Relaxed structures from a DFT study of interstitial Ti in ScAl7N8 (Cm)

They can include metastable forms and reference structures, such as a clean host or a free molecule. Learned potentials proposed many of the starting structures, and made any amorphous part.

A periodic cell (Al56N64Sc8Ti, charge -1, atomic moments summing to 0.7 μB), relaxed in r2SCAN:
129
Lattice="-10.0372 -6.3218 -0.0035 10.0372 -6.3218 0.0035 0.0141 -6.3218 10.9645" pbc="T T T"
N 1.971 -9.51 0.028
Sc 4.945 -9.455 0.035
N -8.035 -6.294 0.007
Al -4.992 -6.349 0.036
N -3.023 -6.315 0.026
Sc 9.916 -6.301 0.004
N -3 -3.17 0.009
Al -0.018 -9.499 0.052
Sc 4.657 -3.367 0.151
Al -2.536 -7.969 0.945
Al -7.516 -7.863 0.945
Al 2.407 -7.873 0.917
Al -2.647 -11.055 0.962
Al 2.515 -11.09 0.954
N -0.659 -10.963 1.017
N -0.645 -8.034 1.029
Al 7.633 -7.969 0.962
N -5.619 -7.807 1.004
N 4.413 -7.658 0.972
N -5.618 -4.83 0.987
Al -2.479 -4.72 0.952
Ti 1.909 -4.722 1.026
N -0.561 -4.596 1.013
N -0.564 -1.679 1.037
N 5.462 -5.074 1.077
Al 3.868 -5.84 1.545
Al -5.006 -4.753 2.745
Al -0.014 -11.036 2.759
N 1.921 -11.048 2.768
Al -9.991 -7.927 2.773
N -8.093 -7.916 2.777
Al -4.996 -7.858 2.752
N -3.093 -7.887 2.784
Al 0 -7.905 2.761
N 1.904 -7.923 2.775
Al 5.082 -7.882 2.76
N 6.949 -7.851 2.758
N -3.094 -4.739 2.767
Al -4.689 -10.927 2.907
Al -0.154 -4.686 2.853
N -2.861 -11.032 2.955
N 1.665 -4.67 3.073
N 4.383 -6.225 3.437
Al -7.412 -9.5 3.635
N -0.564 -9.451 3.605
N -5.654 -6.296 3.556
Al 2.403 -6.276 3.636
N -0.734 -3.094 3.592
N -0.477 -12.658 3.7
Al -2.368 -12.649 3.724
Al 2.492 -12.639 3.652
Al 2.548 -9.48 3.657
Al 7.467 -9.451 3.678
N -5.476 -9.435 3.723
Al -2.42 -9.417 3.723
N 4.487 -9.449 3.651
Al -2.484 -6.326 3.675
N -0.598 -6.338 3.691
N -2.977 -12.661 5.513
Al 0.057 -12.656 5.539
N 2.008 -12.639 5.516
Sc 5.005 -12.635 5.496
Sc -9.974 -9.476 5.451
N -7.905 -9.458 5.494
N -3.01 -9.465 5.545
Sc 0.033 -9.483 5.521
N 2.101 -9.485 5.491
Al 5.029 -9.472 5.531
N 6.957 -9.475 5.515
N -2.965 -6.308 5.5
Al 0.035 -6.31 5.513
N 2.004 -6.331 5.515
Sc 4.985 -6.324 5.451
Al -4.954 -9.461 5.557
Al 2.576 -14.235 6.439
Al -2.467 -11.084 6.442
Al 2.562 -11.051 6.446
Al 7.58 -11.052 6.422
Al -7.462 -11.036 6.422
Al -2.449 -7.878 6.428
Al 2.568 -7.91 6.43
N -0.569 -4.804 6.449
Al -2.47 -14.224 6.45
N -0.58 -14.156 6.469
N -0.585 -11.166 6.469
N -5.572 -10.98 6.472
N 4.44 -10.961 6.485
N -5.582 -7.984 6.489
N 4.445 -7.975 6.483
N -0.573 -7.796 6.465
N -3.099 -14.251 8.242
Al 0.036 -14.207 8.237
N 1.952 -14.216 8.219
N -8.067 -11.06 8.229
Al -4.999 -11.059 8.248
Al 0.021 -11.094 8.234
N 1.931 -11.083 8.236
N 6.989 -11.057 8.233
Al -9.971 -11.044 8.206
N -3.102 -11.049 8.245
Al 5.079 -11.031 8.241
Al -4.964 -7.928 8.22
N -3.062 -7.921 8.219
Al 0.071 -7.888 8.211
N 1.96 -7.885 8.21
Al 5.039 -7.942 8.276
Al 7.663 -12.661 9.017
N -0.685 -12.647 8.968
N -5.631 -9.477 9.048
N -0.525 -6.306 8.957
Al 2.504 -15.792 9.132
Al -2.546 -12.654 9.107
N 4.542 -12.653 9.133
Al -2.463 -9.485 9.136
N -0.559 -9.474 9.117
Al 2.51 -9.475 9.101
N 4.389 -9.508 9.052
Al -2.476 -15.801 9.193
N -0.526 -15.802 9.156
Al 2.574 -12.652 9.156
Al -7.484 -12.644 9.159
N -5.553 -12.648 9.162
N 1.826 -12.823 10.816
N 7.316 -12.788 10.848
Al 5.458 -12.749 10.783
Sc -0.182 -12.679 10.938
Al 0.007 -9.413 10.947
N 1.903 -9.305 10.863
N -3.035 -15.786 10.957

A periodic cell (Al56N64Sc8Ti, charge +1, atomic moments summing to 2.2 μB), relaxed in r2SCAN:
129
Lattice="-10.0372 -6.3218 -0.0035 10.0372 -6.3218 0.0035 0.0141 -6.3218 10.9645" pbc="T T T"
N -3.006 -9.483 -0.001
Al 0.001 -9.483 0.023
N 1.967 -9.483 0.012
Al -4.981 -6.296 0.002
N -3.059 -6.325 -0.001
Sc 0.019 -6.26 0.021
Al 5.057 -6.348 0.005
N 6.979 -6.319 0.002
Sc 4.882 -3.161 0.004
Sc 0.018 -0.061 0.021
N 2.527 -3.161 0.054
Al 2.553 -11.05 0.938
Al -2.5 -11.036 0.931
Al -2.5 -7.929 0.931
Al 2.553 -7.916 0.938
Al -7.328 -7.79 0.901
Al 2.709 -4.854 0.904
N -0.597 -10.997 0.97
N -0.598 -7.968 0.969
N 4.456 -7.846 0.984
Al 7.451 -7.823 1.013
N -5.494 -7.733 1.019
N 4.544 -4.912 1.022
N -5.581 -4.798 0.981
Al -2.587 -4.821 1.01
N -0.728 -4.662 1.072
N -0.727 -1.66 1.071
Ti 0.861 -3.162 1.456
Al 0.011 -11.019 2.732
N 1.923 -11.047 2.75
N -8.153 -7.912 2.719
Al 0.011 -7.946 2.731
N 1.923 -7.919 2.749
N 1.884 -4.732 2.723
Al -4.969 -11.092 2.766
N -3.078 -11.072 2.767
Al 4.996 -11.08 2.773
Al -4.969 -7.874 2.767
N -3.078 -7.894 2.767
Al 4.997 -7.886 2.773
N 6.908 -7.875 2.807
N -3.13 -4.768 2.803
Al -0.097 -14.097 2.859
Al -0.098 -4.869 2.859
N -0.639 -9.483 3.543
N -5.682 -6.328 3.55
N -0.617 -3.161 3.505
Al 2.48 -12.638 3.641
Al -2.516 -9.483 3.644
Al 2.48 -6.329 3.641
N 4.355 -6.316 3.553
Al -2.49 -12.61 3.693
N -0.576 -12.565 3.722
Al -7.453 -9.483 3.678
N -5.556 -9.483 3.651
Al 2.55 -9.483 3.671
N 4.465 -9.483 3.677
Al 7.493 -9.483 3.654
Al -2.491 -6.355 3.692
N -0.576 -6.401 3.722
N -2.989 -12.648 5.493
Al 0.022 -12.624 5.55
N 1.963 -12.637 5.498
Sc 4.976 -12.643 5.488
N -8.01 -9.483 5.47
Al -5.005 -9.483 5.508
N -3.05 -9.483 5.498
Sc -0.032 -9.483 5.483
N 2.037 -9.483 5.489
Al 5.036 -9.483 5.519
N 7.007 -9.482 5.503
Sc 10.002 -9.483 5.497
N -2.989 -6.317 5.493
Al 0.021 -6.342 5.55
N 1.962 -6.328 5.498
Sc 4.976 -6.322 5.488
Al -2.477 -14.205 6.434
Al 2.518 -14.239 6.423
Al -2.49 -11.088 6.414
Al 7.56 -11.081 6.438
Al -7.519 -11.048 6.419
Al 2.537 -11.038 6.44
Al -2.49 -7.878 6.414
Al 2.537 -7.927 6.439
N -0.592 -14.124 6.478
N -0.609 -11.151 6.483
N -5.643 -10.964 6.453
N 4.419 -10.97 6.468
N -5.643 -8.002 6.453
N 4.419 -7.995 6.468
N -0.61 -7.814 6.483
N -0.592 -4.841 6.478
Al -4.97 -14.239 8.215
N -3.07 -14.231 8.235
Al 0.014 -14.203 8.25
N 1.926 -14.208 8.235
Al 4.995 -14.225 8.21
N -8.111 -11.079 8.231
Al -5.042 -11.063 8.206
N -3.144 -11.085 8.202
Al 0.016 -11.077 8.232
N 6.967 -11.057 8.238
Al 5.067 -11.048 8.218
N -3.144 -7.881 8.202
Al 0.016 -7.889 8.232
Al 0.014 -4.763 8.25
N 1.921 -11.059 8.258
N 1.921 -7.907 8.258
N -5.649 -9.483 9.024
Al -2.581 -9.483 8.957
N -0.683 -9.483 9.017
N 4.456 -9.483 8.974
N -0.539 -15.804 9.146
Al 2.491 -15.805 9.123
N -5.553 -12.651 9.132
Al -7.464 -12.646 9.125
Al -2.513 -12.646 9.118
N -0.63 -12.628 9.055
Al 2.574 -12.642 9.128
N 4.485 -12.637 9.135
Al 7.524 -12.642 9.122
Al 2.576 -9.482 9.139
N -0.629 -6.337 9.055
Al -2.467 -15.804 9.151
Al -0.868 -9.483 10.847
Sc -4.971 -9.483 10.933
N -2.828 -9.483 10.926
N 2.117 -12.68 10.954
N -7.92 -12.608 10.951

A periodic cell (Al56N64Sc8Ti, charge +3, atomic moments summing to 0.8 μB), relaxed in r2SCAN:
129
Lattice="-10.0372 -6.3218 -0.0035 10.0372 -6.3218 0.0035 0.0141 -6.3218 10.9645" pbc="T T T"
N -2.941 -9.483 -0.002
Al 0.046 -9.483 0.016
N 2.001 -9.483 0.008
Sc -10.009 -6.337 0.001
N -2.998 -6.322 0.007
Sc 0.029 -6.307 0.005
N 7.04 -6.322 0.01
N 2.276 -3.161 0.102
Al -2.45 -11.034 0.942
Al 2.584 -11.039 0.937
Al -2.45 -7.932 0.943
Al 2.584 -7.927 0.937
Al -7.283 -7.719 0.922
Al 2.755 -4.925 0.925
N -0.56 -10.986 0.978
N -0.56 -7.98 0.977
N -5.475 -7.763 0.991
N 4.489 -7.834 0.978
Al 7.496 -7.828 1.014
N 4.563 -4.881 0.995
N -5.548 -4.81 0.974
Al -2.541 -4.816 1.01
N -0.599 -4.606 1.049
N -0.598 -1.716 1.049
Ti 0.948 -3.161 1.452
Al 0.047 -11.011 2.739
N 1.955 -11.048 2.745
Al 0.047 -7.955 2.739
N -8.162 -7.95 2.683
N 1.955 -7.918 2.745
N 1.875 -4.695 2.687
Al -4.938 -11.083 2.761
N -3.053 -11.067 2.76
Al -4.938 -7.883 2.761
N -3.053 -7.898 2.76
Al 5.033 -7.882 2.765
N 6.965 -7.871 2.798
Al -5.004 -4.761 2.761
N -3.072 -4.771 2.794
Al -0.107 -14.092 2.885
Al -0.108 -4.874 2.885
N -0.611 -9.483 3.546
N -5.666 -6.339 3.527
N 4.371 -6.304 3.531
N -0.59 -3.161 3.505
Al 2.5 -12.626 3.647
N -5.536 -9.483 3.644
Al -2.486 -9.483 3.649
Al 2.499 -6.341 3.647
Al -2.467 -12.597 3.699
N -0.549 -12.555 3.723
Al -7.418 -9.483 3.704
Al 2.589 -9.483 3.672
N 4.51 -9.482 3.672
Al 7.51 -9.482 3.667
Al -2.468 -6.368 3.7
N -0.55 -6.41 3.723
N -2.973 -12.648 5.491
N 1.987 -12.643 5.491
Sc 4.992 -12.642 5.483
N -7.991 -9.483 5.471
Al -4.973 -9.483 5.511
N -3.025 -9.483 5.495
Sc -0.005 -9.482 5.487
N 2.067 -9.483 5.486
Al 5.063 -9.483 5.526
N 7.033 -9.482 5.505
Sc 10.018 -9.483 5.511
N -2.973 -6.317 5.491
N 1.987 -6.323 5.491
Sc 4.992 -6.324 5.483
Al 0.045 -12.621 5.558
Al 0.045 -6.344 5.559
Al -2.462 -14.203 6.436
Al 2.547 -14.239 6.426
Al -2.469 -11.088 6.408
Al 7.576 -11.083 6.44
Al -7.49 -11.048 6.422
Al 2.561 -11.039 6.436
Al -2.47 -7.877 6.408
Al 2.561 -7.926 6.436
N -0.574 -14.122 6.478
N -0.588 -11.15 6.485
N -5.615 -10.965 6.452
N 4.441 -10.968 6.478
N -5.615 -8 6.452
N 4.441 -7.996 6.478
N -0.588 -7.815 6.485
N -0.574 -4.842 6.477
Al -4.956 -14.243 8.224
N -3.055 -14.239 8.242
Al 0.046 -14.208 8.241
N 1.955 -14.21 8.235
Al -9.991 -11.079 8.237
N -8.082 -11.078 8.231
Al -5.012 -11.063 8.204
N -3.112 -11.086 8.204
Al 0.038 -11.085 8.226
Al 5.081 -11.045 8.227
N 6.983 -11.048 8.246
Al -5.012 -7.903 8.204
N -3.112 -7.881 8.204
Al 0.038 -7.881 8.227
N 1.943 -11.064 8.263
N 1.943 -7.901 8.263
Al -2.55 -9.483 8.94
N -5.613 -9.483 9.025
N -0.629 -9.483 9.043
N 4.436 -9.483 9.023
Al -2.417 -15.804 9.139
N -0.5 -15.804 9.145
Al 2.527 -15.805 9.117
Al -2.485 -12.652 9.107
Al 2.603 -12.65 9.121
Al -7.435 -12.637 9.118
N -5.523 -12.65 9.139
N -0.601 -12.636 9.052
N 4.514 -12.638 9.143
Al 7.552 -12.637 9.11
Al 2.568 -9.483 9.109
N -0.601 -6.329 9.052
Al -0.887 -9.483 10.836
Sc -4.949 -9.483 10.931
N -2.788 -9.483 10.937
N 2.117 -12.683 10.954
Al 5.119 -12.671 10.961
N -7.921 -12.604 10.951
Al -4.919 -12.616 10.958
Sc 5.035 -9.483 10.959

A periodic cell (Al28N32Sc4Ti, charge +4), relaxed in r2SCAN:
65
Lattice="-5.0116 6.3218 5.4805 5.0116 6.3218 -5.4805 -5.0257 6.3218 -5.484" pbc="T T T"
Al 0.286 11.176 -8.106
N -0.691 9.554 -7.516
Al -2.403 12.659 -7.32
N -0.484 12.658 -7.305
Al -2.717 9.449 -7.137
Al -4.685 15.783 -5.614
Sc -4.97 6.33 -5.485
N -2.859 6.343 -5.475
Al -0.12 6.493 -5.548
N 1.861 6.46 -5.539
Sc 0.004 9.512 -5.496
N 2.078 9.495 -5.495
N -2.937 12.641 -5.492
Al 0.018 12.593 -5.46
N -2.799 15.794 -5.496
Al -5.018 9.489 -5.394
N -3.077 9.496 -5.364
Sc -5.01 12.69 -5.441
Al 2.556 7.93 -4.553
Al -2.471 7.926 -4.469
N -0.61 7.895 -4.475
N -5.593 7.964 -4.498
N -5.591 11.013 -4.503
Al -2.466 11.088 -4.492
N -0.588 11.134 -4.489
Al -2.383 14.159 -4.531
N -5.684 14.467 -4.495
N -5.234 17.214 -4.455
Ti -6.526 16.122 -3.828
N 1.979 4.702 -2.776
Al -4.946 11.067 -2.751
N -3.044 14.263 -2.753
N -2.884 4.746 -2.714
Al -4.94 7.928 -2.75
N -3.037 7.939 -2.657
Al 0.076 7.909 -2.745
N 1.972 7.879 -2.743
N -3.05 11.07 -2.681
Al 0.051 11.091 -2.741
Al -4.913 14.215 -2.723
Al -0.028 4.758 -2.628
N -5.596 9.496 -2.012
N -0.548 6.356 -1.898
Al -7.455 9.487 -1.944
Al -7.45 12.637 -1.854
N -0.601 12.645 -1.907
N -5.557 12.682 -1.89
Al -2.365 3.146 -1.802
N -0.452 3.143 -1.791
Al -2.418 6.363 -1.822
Al -2.393 9.522 -1.784
N -0.466 9.496 -1.804
Al -2.487 12.662 -1.835
Sc -5.185 9.404 -0.072
N -3.045 6.257 -0.026
N -2.977 9.555 0.128
Al -2.444 4.714 0.938
Al -2.7 7.766 0.903
Al -7.381 11.111 0.936
Al -3.427 11.261 0.859
N -5.515 7.756 1.007
N -5.377 11.207 0.969
N -3.058 4.766 2.741
Al -4.972 7.87 2.774
N -3.048 7.923 2.755

A periodic cell (Al28N32Sc4Ti, charge +4), relaxed in r2SCAN:
65
Lattice="-5.0116 6.3218 5.4805 5.0116 6.3218 -5.4805 -5.0257 6.3218 -5.484" pbc="T T T"
Al -0.179 11.188 -8.073
N -0.584 9.483 -7.442
Al -2.51 9.484 -7.295
Al -2.477 12.7 -7.283
N -0.56 12.734 -7.245
N -2.96 6.326 -5.483
N 2.02 6.342 -5.477
N -3.014 9.482 -5.467
N 2.067 9.482 -5.466
N -2.958 12.638 -5.485
Al 0.089 6.336 -5.439
Al -4.962 9.482 -5.436
Sc -0.001 9.482 -5.446
N -2.85 15.802 -5.364
Al -2.468 7.891 -4.567
Al -2.467 11.074 -4.567
Al -2.254 14.051 -4.573
N -0.588 7.789 -4.514
Al 2.564 7.933 -4.519
N -5.599 7.979 -4.508
N -5.6 10.986 -4.509
N -0.588 11.175 -4.514
N -5.58 14.401 -4.443
N -5.58 17.206 -4.442
Ti -4.027 15.799 -3.918
N -3.151 4.649 -2.809
Al -5.007 7.933 -2.756
N -3.116 7.872 -2.769
Al 0.014 7.874 -2.757
Al -5.008 11.031 -2.756
N -3.117 11.093 -2.769
Al 0.013 11.091 -2.758
N -3.149 14.315 -2.81
Al 0.085 4.754 -2.687
N 1.996 4.771 -2.684
N 1.919 7.908 -2.709
Al -5.201 14.1 -2.592
Al -2.549 9.483 -2.029
N -0.636 9.482 -1.952
N -0.641 6.304 -1.941
Al -7.516 9.482 -1.855
N -5.63 9.482 -1.933
N -0.641 12.66 -1.941
N -0.484 3.159 -1.812
Al -2.511 6.339 -1.847
Al -7.491 12.584 -1.801
N -5.573 12.553 -1.764
Al -2.511 12.627 -1.848
Al -2.353 3.16 -1.726
Al -0.883 9.482 -0.16
Al -4.922 6.306 0.041
N -2.992 6.3 0.004
Sc -0.003 6.34 0
Sc -4.948 9.483 -0.031
N -2.794 9.482 -0.04
Sc -0.005 12.623 0.001
Al -7.27 11.233 0.908
Al -2.448 4.709 0.962
N -5.446 7.811 1.007
Al -2.542 7.842 0.996
Al -2.54 11.123 0.996
N -5.45 11.154 1.008
N -3.094 4.734 2.771
Al -4.924 7.887 2.793
N -3.011 7.872 2.798

A periodic cell (Al28N32Sc4Ti, atomic moments summing to 1.3 μB), relaxed in r2SCAN:
65
Lattice="-5.0116 6.3218 5.4805 5.0116 6.3218 -5.4805 -5.0257 6.3218 -5.484" pbc="T T T"
Al -0.028 11.031 -8.176
Al -2.578 9.507 -7.368
N -0.695 9.466 -7.413
Al 2.461 9.501 -7.33
Al -2.458 12.62 -7.26
N -0.595 12.6 -7.28
N -3.257 9.705 -5.634
N 1.976 9.511 -5.533
Al -0.019 12.621 -5.462
N -3.054 12.675 -5.479
N -3.087 15.807 -5.453
Sc -0.285 9.303 -5.406
Al -5.021 15.815 -5.443
Ti -3.209 7.981 -4.561
Al -2.539 11.091 -4.589
Al -2.52 14.225 -4.571
Al 2.334 7.925 -4.546
N -5.642 8.059 -4.5
N -5.717 11.031 -4.527
N -0.648 11.126 -4.535
N -5.66 14.307 -4.534
N 0.391 7.597 -4.419
N -5.612 17.248 -4.448
Al -1.203 6.818 -3.98
Al 0.004 4.769 -2.763
N 1.882 4.802 -2.783
N -3.128 11.043 -2.788
Al -5.03 11.074 -2.8
Al 0.012 11.105 -2.787
N -3.137 14.249 -2.77
Al -5.041 14.261 -2.772
N -3.144 4.756 -2.736
Al -5.239 7.963 -2.653
N 2.156 7.949 -2.561
Al 0.315 8.025 -2.584
N -3.376 7.97 -2.488
N -0.703 6.438 -2.093
N -0.641 12.678 -2.087
Al -2.473 12.637 -2.017
N -0.629 3.204 -1.921
N -5.684 9.611 -1.886
N -5.553 12.666 -1.859
Al -2.694 6.379 -1.831
Al -2.497 9.48 -1.849
N -0.53 9.521 -1.818
Al -7.518 9.603 -1.787
Al -7.525 12.664 -1.832
N -8.277 12.498 -0.152
Al -4.635 12.552 -0.212
Al -0.159 3.246 -0.053
Sc -0.101 6.333 -0.067
N -2.765 12.521 -0.144
Sc -0.305 12.63 -0.069
N -3.086 6.324 0.023
Sc -5.066 9.545 0.016
N -2.994 9.499 0.001
Al -2.569 4.716 0.908
N -5.646 7.836 0.918
Al -2.52 7.919 0.918
Al -2.426 10.994 0.94
Al -7.694 11.097 0.893
N -5.689 11.344 0.934
N -3.112 4.769 2.716
Al -5.014 7.917 2.682
N -3.118 7.917 2.72

A periodic cell (Al28N32Sc4Ti, atomic moments summing to 1.4 μB), relaxed in r2SCAN:
65
Lattice="-5.0116 6.3218 5.4805 5.0116 6.3218 -5.4805 -5.0257 6.3218 -5.484" pbc="T T T"
Al 0.034 11.064 -8.207
N -0.694 9.556 -7.465
Al -2.627 9.656 -7.429
N -0.532 12.65 -7.292
Al -2.437 12.677 -7.305
Al -2.519 15.78 -7.325
Ti -1.507 7.9 -6.385
N -2.948 6.339 -5.497
N 2.033 6.334 -5.478
Al -4.998 9.473 -5.467
N -3.042 9.465 -5.476
Sc 0.124 9.527 -5.468
N 2.21 9.468 -5.51
Sc -5.006 12.649 -5.464
N -2.942 12.65 -5.488
N -3.024 15.816 -5.469
Al 0.115 6.334 -5.427
Al -4.975 15.822 -5.445
Al -2.457 11.065 -4.552
Al -2.441 14.215 -4.558
Al 2.595 7.921 -4.536
N -5.555 7.985 -4.472
N -5.57 10.96 -4.502
N -0.609 11.182 -4.49
N -5.581 14.332 -4.498
N -5.585 17.314 -4.496
N -0.65 7.818 -4.413
Al -2.571 7.886 -4.323
N 1.894 4.868 -2.781
Al -0.021 11.056 -2.752
Al -4.915 14.277 -2.758
N -3.057 4.737 -2.723
Al -0.002 4.808 -2.747
Al -5.018 7.916 -2.692
Al 0.027 7.899 -2.718
N 1.944 7.89 -2.731
Al -4.969 11.016 -2.746
N -3.061 11.035 -2.723
N -3.029 14.246 -2.75
N -3.127 7.92 -2.587
N -0.607 12.647 -1.954
N -0.466 3.173 -1.855
N -0.634 6.337 -1.902
N -5.658 9.481 -1.932
Al -7.562 12.467 -1.932
N -5.571 12.556 -1.89
Al -2.49 12.646 -1.862
Al -2.388 3.162 -1.846
Al -2.506 6.308 -1.788
Al -2.428 9.501 -1.776
N -0.527 9.486 -1.793
Al -4.985 6.32 0.037
N -3.022 6.311 0.049
Sc -5.008 9.506 -0.003
N -2.933 9.498 0.035
Sc -10.024 12.648 -0.016
Al -2.418 4.705 0.92
Al -7.468 11.094 0.937
Al -2.432 11.074 0.928
N -5.576 7.827 0.974
Al -2.436 7.921 0.957
N -5.592 11.178 0.978
N -3.13 4.654 2.689
Al -4.964 7.884 2.729
N -3.055 7.884 2.765

A periodic cell (Al28N32Sc4Ti, charge -2), relaxed in r2SCAN:
65
Lattice="-5.0116 6.3218 5.4805 5.0116 6.3218 -5.4805 -5.0257 6.3218 -5.484" pbc="T T T"
Al 0.007 11.02 -8.312
N -0.545 9.438 -7.558
Al 2.329 9.438 -7.49
Al -2.475 9.438 -7.285
N -0.543 12.543 -7.308
Al -2.448 12.591 -7.334
Al -2.503 15.76 -7.331
N 2.086 9.438 -5.583
Sc -4.891 6.55 -5.452
Sc -0.199 9.438 -5.509
Sc -4.892 12.327 -5.452
N -2.804 12.681 -5.539
Al -4.985 15.761 -5.469
N -3.021 15.76 -5.481
N -2.279 9.438 -5.432
Al -2.348 7.741 -4.618
Al -2.349 11.135 -4.617
N -5.564 14.193 -4.593
Al -2.432 14.191 -4.576
N -5.564 17.327 -4.592
Al 2.341 7.831 -4.517
N -0.438 7.679 -4.428
N -5.881 7.964 -4.379
N -5.88 10.91 -4.381
N -0.439 11.197 -4.427
Ti -4.102 9.437 -4.184
N -3.132 4.755 -2.807
N -3.132 14.122 -2.807
Al -5.005 14.178 -2.831
Al 0.015 4.685 -2.741
N 1.948 4.694 -2.743
Al -5.071 7.77 -2.7
Al 0.019 7.803 -2.655
N 1.897 7.847 -2.669
N -3.072 7.874 -2.715
N -3.073 11.002 -2.719
Al -5.072 11.105 -2.702
Al 0.019 11.074 -2.655
N -0.829 3.117 -2.12
N -5.59 9.438 -1.968
N -0.631 6.224 -1.894
Al -7.459 12.606 -1.854
N -0.632 12.652 -1.894
Al -2.503 6.278 -1.843
Al -2.414 9.439 -1.819
N -0.526 9.438 -1.825
Al -2.503 12.599 -1.844
N -5.554 12.654 -1.829
Al -0.782 3.115 -0.242
N -7.813 12.517 -0.06
Al -4.989 6.311 0.017
N -3.08 6.31 -0.018
Sc -4.956 9.438 -0.015
N -2.898 9.438 0.005
Al -4.989 12.564 0.016
N -3.08 12.566 -0.019
Al -2.412 7.851 0.91
Al -7.444 11.007 0.904
Al -2.413 11.025 0.909
Al -2.671 4.723 0.962
N -5.568 7.795 0.961
N -5.568 11.081 0.961
Al -4.998 7.87 2.74
N -3.065 7.86 2.737
N -3.114 4.707 2.81

A periodic cell (Al56N64Sc8Ti, charge -2), relaxed in r2SCAN:
129
Lattice="-10.0372 -6.3218 -0.0035 10.0372 -6.3218 0.0035 0.0141 -6.3218 10.9645" pbc="T T T"
N -2.98 -9.483 0.011
Al 0.029 -9.482 0.035
N 1.993 -9.482 0.027
Sc 5.006 -9.483 0.022
N -7.987 -6.314 0.001
N -3.043 -6.335 0.017
N 2.05 -6.33 0.005
N 6.994 -6.309 0.021
Sc 10.017 -6.32 0.003
Al 0.023 -3.161 0.002
N 1.987 -3.161 0.005
Sc 4.984 -3.161 0.009
Al -4.984 -6.328 0.05
Al 5.054 -6.315 0.054
Al -7.487 -7.875 0.928
Al 7.543 -7.918 0.924
Al 2.55 -4.769 0.932
Al -2.494 -4.725 0.92
N -0.619 -1.684 0.95
Al 2.558 -11.081 0.956
Al -2.475 -11.037 0.962
N -0.589 -10.972 0.976
N -0.589 -7.993 0.976
Al -2.475 -7.928 0.962
Al 2.558 -7.884 0.956
N -5.61 -7.793 0.979
N 4.437 -7.802 1.005
N 4.427 -4.85 0.983
N -5.6 -4.841 1.001
N -0.619 -4.638 0.95
Al 0.061 -11.04 2.735
N -8.187 -7.863 2.692
Al 0.061 -7.926 2.735
N 6.951 -7.893 2.728
Al 10.009 -7.896 2.708
N -3.087 -4.751 2.724
N 1.85 -4.782 2.696
Al -0.028 -4.749 2.705
Al -5.002 -11.065 2.756
N -3.086 -11.061 2.766
N 1.965 -11.058 2.755
Al -5.002 -7.9 2.755
N -3.086 -7.905 2.766
N 1.965 -7.908 2.755
Al 5.036 -7.863 2.788
Al -5.001 -4.78 2.784
N -5.823 -9.482 3.362
Al -7.651 -9.483 3.455
N -0.555 -9.483 3.467
N -0.633 -3.162 3.51
Al -2.428 -12.654 3.625
N -0.522 -12.637 3.621
Al 7.506 -9.483 3.633
N -5.645 -6.351 3.579
Al -2.428 -6.311 3.624
N -0.521 -6.328 3.621
N 4.392 -6.294 3.583
Al 2.514 -12.653 3.652
Al -2.47 -9.483 3.715
Al 2.566 -9.483 3.683
N 4.498 -9.483 3.662
Al 2.514 -6.314 3.652
Al -5.736 -9.484 5.236
N -2.8 -12.767 5.422
N -7.883 -9.484 5.389
N -2.799 -6.198 5.421
Sc 0.041 -3.161 5.432
Al 0.022 -12.674 5.487
N 1.944 -12.651 5.477
Sc -4.89 -12.407 5.524
Sc -0.166 -9.483 5.501
N 2.064 -9.484 5.489
Al 5.038 -9.483 5.519
N 7.01 -9.483 5.487
Sc -4.889 -6.559 5.524
Al 0.021 -6.292 5.488
N 1.944 -6.316 5.477
N -2.291 -9.484 5.554
Al -2.363 -11.195 6.326
Al -2.364 -7.771 6.324
Al -2.434 -14.259 6.41
Al 2.569 -11.057 6.395
N 4.472 -11.035 6.437
Al 7.604 -11.028 6.413
Al 2.568 -7.91 6.395
N 4.471 -7.931 6.436
N -0.529 -14.194 6.478
Al 2.421 -14.18 6.479
N -0.487 -11.267 6.517
Al -7.616 -11.108 6.476
N -0.488 -7.699 6.518
N -0.528 -4.772 6.48
N -5.826 -10.954 6.615
N -5.827 -8.012 6.614
Ti -4.081 -9.482 6.776
N -3.067 -14.242 8.23
Al 0.066 -11.105 8.233
N 1.969 -11.081 8.245
Al 5.051 -11.037 8.196
N 6.97 -11.045 8.234
Al 0.064 -7.861 8.234
N 1.969 -7.885 8.245
Al 5.05 -7.929 8.196
Al -0.007 -17.391 8.263
Al -0.007 -14.218 8.262
N 1.88 -14.207 8.303
Al 4.961 -14.136 8.307
Al -5.075 -11.151 8.304
N -8.157 -11.081 8.3
N -3.108 -11.053 8.256
N -3.108 -7.913 8.255
N -0.642 -12.649 9.045
N -5.617 -9.483 9.031
N 4.416 -9.483 9.02
N -0.642 -6.317 9.046
Al 2.508 -15.805 9.13
Al 7.518 -12.654 9.122
Al -2.519 -12.635 9.119
Al -2.423 -9.483 9.131
N -0.503 -9.483 9.123
Al 2.534 -9.483 9.105
Al -2.46 -15.804 9.157
N -0.555 -15.804 9.174
Al -7.473 -12.66 9.155
N -5.559 -12.701 9.193
Al 2.565 -12.628 9.158
N 4.479 -12.586 9.196
N -2.957 -9.483 10.949
Sc -0.006 -12.645 10.963
